Relaxed structures from a DFT study of interstitial H in Al2O3 (R-3c)

They can include metastable forms and reference structures, such as a clean host or a free molecule. Learned potentials proposed many of the starting structures, and made any amorphous part.

A periodic cell (Al76HO114, net moment 1 μB), relaxed in HSE06:
191
Lattice="4.7596 10.9917 -4.3321 7.1393 -9.6178 -4.3321 -11.8989 -1.374 -4.3321" pbc="T T T"
Al 0 0 -11.072
Al 0.001 -2.749 -10.591
Al -2.378 1.373 -10.59
Al 2.38 1.374 -10.591
O -3.104 -5.386 -9.749
O -0.922 -4.122 -9.749
O -3.106 -2.861 -9.748
O 1.652 -2.86 -9.748
O -0.727 -1.263 -9.748
O 4.032 -1.262 -9.748
O -3.299 0 -9.746
O 1.458 0 -9.748
O 6.217 0 -9.749
O -0.728 1.261 -9.749
O 4.031 1.261 -9.748
O -3.107 2.857 -9.748
O 1.652 2.859 -9.749
O -0.921 4.12 -9.749
O -3.106 5.377 -9.742
Al -4.753 -5.501 -8.906
Al 0.001 -5.497 -8.907
Al -2.378 -1.375 -8.906
Al 2.38 -1.374 -8.908
Al 7.14 -1.374 -8.907
Al -4.758 2.747 -8.905
Al 0 2.748 -8.907
Al 4.759 2.747 -8.906
Al -2.379 6.869 -8.906
Al -4.759 -8.246 -8.424
Al -2.379 -4.124 -8.425
Al 2.38 -4.123 -8.424
Al -4.751 0.002 -8.424
Al 0.001 0.001 -8.424
Al 4.761 -0.001 -8.424
Al 9.52 -0.001 -8.423
Al -2.379 4.122 -8.423
Al 2.379 4.122 -8.425
Al -4.759 8.243 -8.422
O -3.836 -9.619 -7.583
O -6.41 -8.358 -7.582
O -1.651 -8.356 -7.581
O -4.028 -6.761 -7.584
O 0.728 -6.76 -7.581
O -6.211 -5.502 -7.582
O -1.458 -5.498 -7.583
O 3.302 -5.495 -7.58
O -4.029 -4.235 -7.582
O 0.725 -4.239 -7.588
O 5.49 -4.235 -7.583
O -6.41 -2.635 -7.583
O -1.651 -2.637 -7.583
O 3.111 -2.636 -7.583
O 7.871 -2.637 -7.583
O -3.834 -1.375 -7.582
O 0.923 -1.376 -7.583
O 5.689 -1.376 -7.588
O 10.443 -1.374 -7.581
O -6.399 -0.107 -7.581
O -1.649 -0.112 -7.58
O 3.108 -0.111 -7.583
O 7.87 -0.112 -7.581
O -4.027 1.488 -7.582
O 0.727 1.492 -7.588
O 5.488 1.484 -7.58
O 10.248 1.485 -7.581
O -6.215 2.749 -7.582
O -1.457 2.749 -7.581
O 3.303 2.749 -7.583
O 8.063 2.744 -7.582
O -4.03 4.01 -7.581
O 0.729 4.012 -7.583
O 5.488 4.008 -7.582
O -6.409 5.608 -7.583
O -1.651 5.608 -7.581
O 3.108 5.607 -7.582
O -3.836 6.87 -7.582
O 0.92 6.869 -7.584
O -6.41 8.132 -7.582
O -1.651 8.132 -7.583
O -4.03 9.729 -7.582
Al -7.138 -6.873 -6.739
Al -2.38 -6.871 -6.74
Al 2.379 -6.87 -6.739
Al -0.003 -2.754 -6.746
Al -4.758 -2.749 -6.74
Al 4.767 -2.749 -6.746
Al 9.521 -2.748 -6.74
Al -7.136 1.376 -6.739
Al -2.378 1.375 -6.739
Al 2.377 1.38 -6.746
Al 7.141 1.372 -6.739
Al -4.759 5.495 -6.739
Al 0 5.497 -6.74
Al 4.759 5.495 -6.74
Al -2.379 9.618 -6.739
Al 2.379 -9.618 -6.258
Al -4.76 -5.498 -6.259
Al -0.002 -5.498 -6.259
Al 4.76 -5.497 -6.258
Al -7.135 -1.369 -6.252
Al -2.38 -1.374 -6.258
Al 2.381 -1.374 -6.264
Al 7.143 -1.376 -6.259
Al -9.517 2.748 -6.259
Al -4.758 2.749 -6.258
Al 4.761 2.748 -6.258
Al 0 2.751 -6.259
Al -2.379 6.87 -6.259
Al 2.38 6.871 -6.259
Al 7.143 6.863 -6.252
O 4.029 -9.73 -5.415
O 1.651 -8.135 -5.414
O 6.41 -8.132 -5.415
O -0.923 -6.871 -5.416
O 3.837 -6.872 -5.416
O -3.111 -5.61 -5.416
O 1.65 -5.616 -5.416
O 6.412 -5.61 -5.417
O -5.489 -4.01 -5.418
O -0.739 -4.015 -5.417
O 4.033 -4.009 -5.415
O 1.442 -2.789 -5.444
O 6.228 -2.755 -5.417
O -8.061 -2.747 -5.415
O -3.304 -2.748 -5.417
O -10.249 -1.487 -5.415
O -5.487 -1.486 -5.415
O -0.728 -1.488 -5.415
O 4.075 -1.48 -5.444
O -7.863 0.117 -5.41
O -3.109 0.113 -5.416
O 1.625 0.146 -5.444
O 6.419 0.113 -5.416
O -10.44 1.372 -5.418
O -5.68 1.375 -5.415
O -0.927 1.379 -5.416
O 3.836 1.374 -5.415
O -7.866 2.637 -5.417
O -3.109 2.638 -5.414
O 1.653 2.648 -5.417
O 6.413 2.636 -5.416
O -5.487 4.234 -5.417
O -0.728 4.235 -5.416
O 4.033 4.235 -5.417
O -3.302 5.496 -5.415
O 1.458 5.499 -5.416
O 6.218 5.494 -5.415
O -0.728 6.758 -5.417
O 4.032 6.759 -5.418
O 1.65 8.356 -5.417
O 6.413 8.354 -5.415
O 3.831 9.619 -5.41
Al 4.759 -8.245 -4.573
Al -2.387 -4.125 -4.574
Al 2.382 -4.138 -4.571
Al -9.517 0 -4.574
Al -4.759 0.001 -4.573
Al -0.013 0.006 -4.571
Al 4.773 0.009 -4.571
Al -2.379 4.123 -4.574
Al 2.382 4.129 -4.574
Al 4.76 8.244 -4.574
H 2.381 -1.374 -4.333
Al 2.379 -6.878 -4.092
Al -0.012 -2.757 -4.095
Al 4.774 -2.755 -4.095
Al -4.76 -2.747 -4.092
Al -7.139 1.374 -4.091
Al -2.385 1.379 -4.092
Al 2.379 1.389 -4.095
Al 0.002 5.496 -4.093
Al 4.762 5.496 -4.092
O 0.925 -4.123 -3.251
O -4.032 -1.262 -3.25
O 0.728 1.261 -3.251
O 3.11 5.386 -3.252
O 3.108 -5.396 -3.249
O -1.658 -2.862 -3.25
O 3.136 -2.895 -3.222
O 0.686 -1.269 -3.222
O -6.216 0 -3.249
O -1.467 0.007 -3.249
O 3.319 0.041 -3.222
O -4.033 1.263 -3.25
O -1.651 2.862 -3.249
O 3.111 2.867 -3.25
O 0.924 4.123 -3.25
Al -2.382 -1.373 -2.407
Al 2.381 -1.374 -2.402
Al 0.001 2.748 -2.408
Al -0.006 0 -1.92
